Relaxed crystal structures

Co3Al3Si (R-3m), relaxed in r2SCAN:
{"group": "R-3m", "cell": {"a": 7.826, "c": 4.91}, "sites": [["Co", "9d", 0.5, 0, 0.5], ["Al", "9e", 0.5, 0, 0], ["Si", "3a", 0, 0, 0]]}
